Relaxed structures from a DFT study of these cases:
- bulk polar (Pca21) Hf0.5Zr0.5O2; ordered alloy, stress-free
- bulk rock-salt NbN; stress-free
- a shorted capacitor of polar (Pca21) Hf0.5Zr0.5O2 (001) between Nb-ended NbN(111) electrodes; 8 cation planes thick, ordered alloy, rock-salt NbN strained to fit the film, abrupt single-domain model

They can include metastable forms, forms that only their symmetry keeps from distorting, and reference structures, such as a clean host or a free molecule. Many lattices were held, and may come from another functional. Learned potentials proposed many of the starting structures, and made any amorphous part.

A periodic stack of film and electrode (24 Hf, 30 N, 40 Nb, 96 O and 24 Zr atoms), relaxed in r2SCAN+rVV10 with its third lattice vector free:
214
Lattice="5.2453 0 0 0.0046 15.1053 0 -1.906 -3.3869 31.1036" pbc="T T T"
O 0.88 1.495 0.718
O 0.851 6.605 0.701
O 3.522 11.011 0.682
O 3.569 0.958 0.787
O 3.48 5.915 0.751
O 0.903 11.617 0.93
O 1.427 3.971 0.994
O 4.136 8.582 1.016
O 4.094 3.541 1.127
O 1.489 9.02 1.051
O 4.057 13.589 1.103
O 1.421 14.056 1.088
Zr 2.811 -0.085 2.416
Hf 0.187 2.542 2.384
Zr 2.798 4.893 2.422
Hf 0.188 7.622 2.408
Zr 2.796 10.086 2.396
Hf 0.197 12.729 2.469
O 1.938 6.625 3.134
O 4.566 0.945 3.25
O 1.946 1.593 3.184
O 4.554 5.978 3.191
O 4.551 11.052 3.212
O 1.927 11.676 3.279
O 1.201 3.943 3.631
O 3.841 8.665 3.613
O 1.199 8.996 3.635
O 3.857 3.59 3.686
O 3.861 13.688 3.706
O 1.235 14.061 3.711
Hf -0.139 4.94 4.939
Zr 2.499 7.63 4.912
Hf -0.129 10 4.931
Hf -0.143 -0.08 4.989
Zr 2.489 2.58 4.957
Zr 2.496 12.681 5.007
O 3.361 0.91 5.727
O 0.736 1.586 5.734
O 3.363 5.937 5.663
O 0.739 6.622 5.674
O 3.38 10.986 5.705
O 0.738 11.656 5.749
O 4.073 3.584 6.224
O 1.428 3.965 6.201
O 4.085 8.621 6.182
O 1.445 8.996 6.185
O 4.075 13.66 6.259
O 1.428 14.043 6.257
Zr 2.814 -0.068 7.523
Hf 0.193 2.616 7.49
Zr 2.818 4.962 7.473
Hf 0.203 7.643 7.451
Zr 2.816 9.992 7.473
Hf 0.204 12.685 7.512
O 1.939 1.627 8.235
O 4.583 5.959 8.199
O 1.955 6.665 8.178
O 4.571 11.013 8.246
O 1.951 11.692 8.236
O 4.574 0.943 8.266
O 3.881 8.629 8.728
O 1.235 9.012 8.727
O 3.876 3.595 8.762
O 1.237 3.981 8.752
O 3.886 13.675 8.792
O 1.239 14.051 8.789
Hf -0.139 -0.078 10.046
Zr 2.483 2.613 10.031
Hf -0.145 4.952 9.999
Zr 2.489 7.633 10
Hf -0.124 9.989 9.997
Zr 2.497 12.679 10.038
O 3.347 5.919 10.705
O 0.697 6.651 10.698
O 3.381 10.991 10.749
O 3.353 0.917 10.77
O 0.731 1.598 10.796
O 0.749 11.659 10.805
O 1.435 -1.062 11.308
O 4.06 3.595 11.313
O 1.411 3.977 11.296
O 4.072 8.629 11.253
O 1.43 9.02 11.252
O 4.08 13.668 11.338
Zr 2.82 4.96 12.546
Hf 0.215 7.662 12.511
Zr 2.84 9.992 12.527
Zr 2.815 -0.062 12.585
Hf 0.186 2.622 12.568
Hf 0.239 12.702 12.572
O 1.998 6.739 13.076
O -0.674 0.931 13.334
O 1.923 1.623 13.341
O -0.681 11.046 13.344
O -0.691 6.007 13.359
O 1.958 11.684 13.353
O 1.29 -1.028 13.839
O 1.229 3.996 13.83
O 3.981 8.634 13.768
O 1.315 9.068 13.786
O 3.929 -1.457 13.885
O 3.888 3.593 13.875
Zr 2.483 7.644 14.992
Hf -0.191 -0.134 15.113
Zr 2.357 2.697 15.136
Hf -0.159 9.975 15.082
Zr 2.548 12.635 15.145
Hf -0.228 4.957 15.154
O 1.406 6.066 15.578
O 3.735 1.336 15.912
O 3.998 11.483 16.037
O 1.082 1.186 16.09
O 3.879 6.414 16.101
O 1.28 11.184 16.102
O 0.989 8.566 16.215
O 3.65 8.981 16.216
O 1.166 -1.366 16.268
O 1 3.705 16.419
O 3.624 3.865 16.4
O 3.819 -1.166 16.506
Hf -0.333 2.38 17.303
Hf 0.033 12.459 17.435
Zr 2.327 5.419 17.482
Zr 2.328 0.013 17.639
Hf -0.418 7.721 17.582
Zr 2.2 9.679 17.623
O 0.452 5.946 18.002
O -1.124 0.803 18.465
O 1.338 1.84 18.657
O 1.255 11.165 18.8
N 1.164 -1.24 18.937
O 4.086 3.407 18.89
O 3.84 12.445 18.915
Nb 3.033 7.845 19.968
Nb 0.355 9.421 19.992
Nb 3.106 1.878 20.095
Nb 0.468 6.317 20.095
Nb 0.39 0.386 20.164
Nb 0.549 3.346 20.175
Nb 3.146 4.797 20.249
Nb 2.898 -1.205 20.343
Nb 2.954 10.96 20.255
Nb 0.322 12.447 20.319
N 1.257 7.913 21.239
N 3.855 0.338 21.367
N 1.371 1.871 21.431
N 1.388 4.846 21.417
N 3.831 9.397 21.425
N 3.901 6.442 21.463
N 1.201 10.899 21.451
N -1.224 3.273 21.559
N 3.914 12.394 21.594
Nb 2.076 0.262 22.744
Nb 2.013 6.471 22.736
Nb 1.962 9.344 22.737
Nb 2.079 12.503 22.733
Nb -0.369 -1.154 22.801
Nb -0.361 1.609 22.754
Nb -0.293 4.976 22.795
Nb -0.344 7.944 22.772
Nb 2.175 3.411 22.895
Nb -0.41 10.838 22.904
N 3.083 1.787 23.925
N 3.091 -1.213 24.032
N 0.333 3.298 24.026
N 3.106 4.988 23.953
N 3.05 7.959 23.953
N 2.98 10.888 24.009
N 0.402 6.462 24.242
N 0.387 12.393 24.189
N 0.457 0.283 24.253
N 0.353 9.403 24.3
Nb 1.388 1.913 25.348
Nb -1.455 3.356 25.304
Nb 1.361 4.807 25.279
Nb -1.437 6.486 25.308
Nb 1.395 -1.224 25.426
Nb -1.427 0.367 25.352
Nb -1.466 -2.75 25.451
Nb 1.422 7.969 25.456
Nb -1.496 9.418 25.477
Nb 1.38 10.903 25.535
N -0.467 -1.131 26.816
N 2.158 0.404 26.82
N -0.475 1.883 26.769
N 2.131 3.35 26.823
N -0.48 4.849 26.759
N 2.171 6.358 26.806
N -0.484 7.885 26.867
N 2.146 -2.705 26.97
N 2.108 9.408 27.031
N -0.508 10.868 26.969
Nb -1.381 3.371 28.129
Nb 1.274 4.852 28.097
Nb -1.332 6.329 28.114
Nb -1.305 -2.64 28.214
Nb 1.304 -1.101 28.19
Nb -1.36 0.355 28.168
Nb 1.213 1.88 28.171
Nb 1.257 7.827 28.241
Nb -1.33 9.347 28.352
Nb 1.275 10.918 28.403
O -0.453 4.838 29.44
O 2.184 6.248 29.435
O -0.599 1.895 29.486
O 2.069 3.399 29.49
O 2.103 0.497 29.555
O -0.504 7.681 29.587
Zr 0.607 -0.986 30.976
Zr 0.613 9.274 30.965
Hf 3.203 11.607 30.997
Hf 3.232 1.564 31.054
Zr 0.677 4.146 31.091
Hf 3.323 6.751 31.096
